Relaxed structures: P63/mcm Nb5N6(0001) on Fd-3m LaRu2(111)

1 cell of Nb5N6(0001) on 1 of LaRu2(111), with [1-210] along [10-1]; the film is strained by +4.1% and +4.1% in the plane and −2.7% along its normal. The learned potential PET-MAD placed the film on the substrate, for up to three pairs of terminations. DFT then relaxed up to 6 Å on each side of the interface, with the rest of the substrate held and the rest of the film rigid, and the same atoms of each slab alone.

The interface (6 La, 18 N, 15 Nb and 12 Ru atoms), relaxed in r2SCAN+rVV10:
51
Lattice="5.4147 0 0 -2.7073 4.6892 0 0 0 40.96" pbc="T T F"
La 2.704 4.685 6.769
Ru 2.702 0.001 8.281
Ru 1.372 2.322 8.277
Ru 4.055 2.333 8.281
La 2.695 4.685 10.023
Ru -0.011 3.122 10.464
La 2.7 1.561 11.102
Ru 0 1.563 12.739
Ru -1.354 3.908 12.739
Ru 1.354 3.908 12.739
La 2.707 1.571 14.393
Ru -0.008 0.015 14.902
La -0.008 3.137 15.478
Ru 4.072 0.706 17.162
Ru 1.302 0.822 17.17
Ru 2.762 3.15 17.161
La -0.002 3.124 18.809
Ru 2.717 1.559 19.229
Nb 2.707 4.687 19.446
N 0.854 1.506 20.646
N -1.827 3.193 20.649
N 0.974 4.671 20.647
Nb 1.85 0.03 21.954
Nb 4.462 1.579 21.956
Nb 1.813 3.067 21.955
N 0.865 1.56 23.249
N -1.782 3.161 23.252
N 0.928 4.652 23.25
Nb 0.006 0.001 24.412
Nb 0.008 3.127 24.472
N -0.828 1.55 25.701
N 1.78 3.192 25.702
N -0.945 4.626 25.7
Nb 3.578 0.033 27.002
Nb 0.95 1.572 27
Nb 3.597 3.078 27.001
N -0.828 1.549 28.3
N 1.778 3.193 28.301
N -0.943 4.627 28.301
Nb 0.003 3.12 29.531
Nb -2.702 4.685 29.528
N 0.839 1.543 30.769
N -1.782 3.188 30.767
N 0.957 4.636 30.769
Nb 1.898 0.009 32.054
Nb 4.464 1.632 32.053
Nb 1.776 3.043 32.053
N 0.857 1.499 33.366
N -1.829 3.197 33.366
N 0.986 4.679 33.371
Nb -2.701 4.687 34.191

The strained slab of P63/mcm Nb5N6(0001) alone (18 N and 15 Nb atoms), relaxed in r2SCAN+rVV10:
33
Lattice="5.4147 0 0 -2.7073 4.6892 0 0 0 28" pbc="T T F"
Nb 2.708 4.682 6.769
N 0.846 1.492 7.633
N -1.831 3.201 7.634
N 0.988 4.662 7.634
Nb 1.905 0.015 8.941
Nb 4.445 1.624 8.945
Nb 1.778 3.019 8.943
N 0.846 1.536 10.237
N -1.786 3.182 10.238
N 0.956 4.635 10.237
Nb -2.696 4.688 11.379
Nb 0.011 3.127 11.537
N -0.829 1.546 12.701
N 1.78 3.188 12.701
N -0.945 4.621 12.699
Nb 3.578 0.029 14.001
Nb 0.95 1.567 13.999
Nb 3.597 3.073 14
N -0.828 1.545 15.3
N 1.778 3.188 15.3
N -0.943 4.623 15.301
Nb 0.003 3.116 16.53
Nb -2.702 4.68 16.527
N 0.839 1.538 17.768
N -1.782 3.183 17.766
N 0.956 4.632 17.768
Nb 1.898 0.004 19.053
Nb 4.464 1.627 19.052
Nb 1.776 3.038 19.053
N 0.857 1.494 20.365
N -1.83 3.192 20.365
N 0.986 4.674 20.37
Nb -2.701 4.682 21.191

The interface (6 La, 18 N, 15 Nb and 12 Ru atoms), relaxed in r2SCAN+rVV10:
51
Lattice="5.4147 0 0 -2.7073 4.6892 0 0 0 40.96" pbc="T T F"
La 2.712 1.558 6.652
Ru 0.021 3.115 6.679
Ru -0.003 1.444 8.426
Ru -1.438 3.952 8.432
Ru 1.453 3.965 8.433
La 2.705 1.56 10.108
Ru 2.707 4.682 10.804
La -0.001 3.12 11.197
Ru 1.354 0.781 12.921
Ru 4.061 0.781 12.921
Ru 2.707 3.126 12.921
La -0.001 3.125 14.502
Ru 2.706 1.56 15.257
La 2.703 4.688 15.646
Ru 1.311 2.345 17.347
Ru -1.325 2.372 17.349
Ru 0.015 4.643 17.348
La 2.711 4.675 18.935
Nb 2.714 1.548 19.641
N 3.615 0.085 20.767
N 0.999 1.501 20.765
N 3.535 3.058 20.767
Nb -0.843 1.589 22.041
Nb 1.756 3.135 22.044
Nb -0.882 4.612 22.043
N 3.569 3.117 23.35
N 3.651 0.034 23.352
N 0.941 1.502 23.351
Nb 2.722 1.556 24.483
Nb -2.688 4.681 24.602
N 1.788 0.054 25.795
N 4.478 1.488 25.793
N 1.887 3.102 25.795
Nb 0.878 1.585 27.096
Nb -1.749 3.124 27.093
Nb 0.898 4.629 27.095
N 1.786 0.055 28.394
N 4.48 1.49 28.395
N 1.887 3.101 28.394
Nb 2.721 1.547 29.622
Nb -2.696 4.672 29.624
N 3.641 0.05 30.86
N 0.965 1.499 30.862
N 3.554 3.094 30.863
Nb -0.802 1.56 32.147
Nb 1.765 3.183 32.146
Nb -0.923 4.594 32.147
N 3.593 0.059 33.459
N 0.994 1.541 33.464
N 3.572 3.05 33.459
Nb 2.721 1.549 34.285
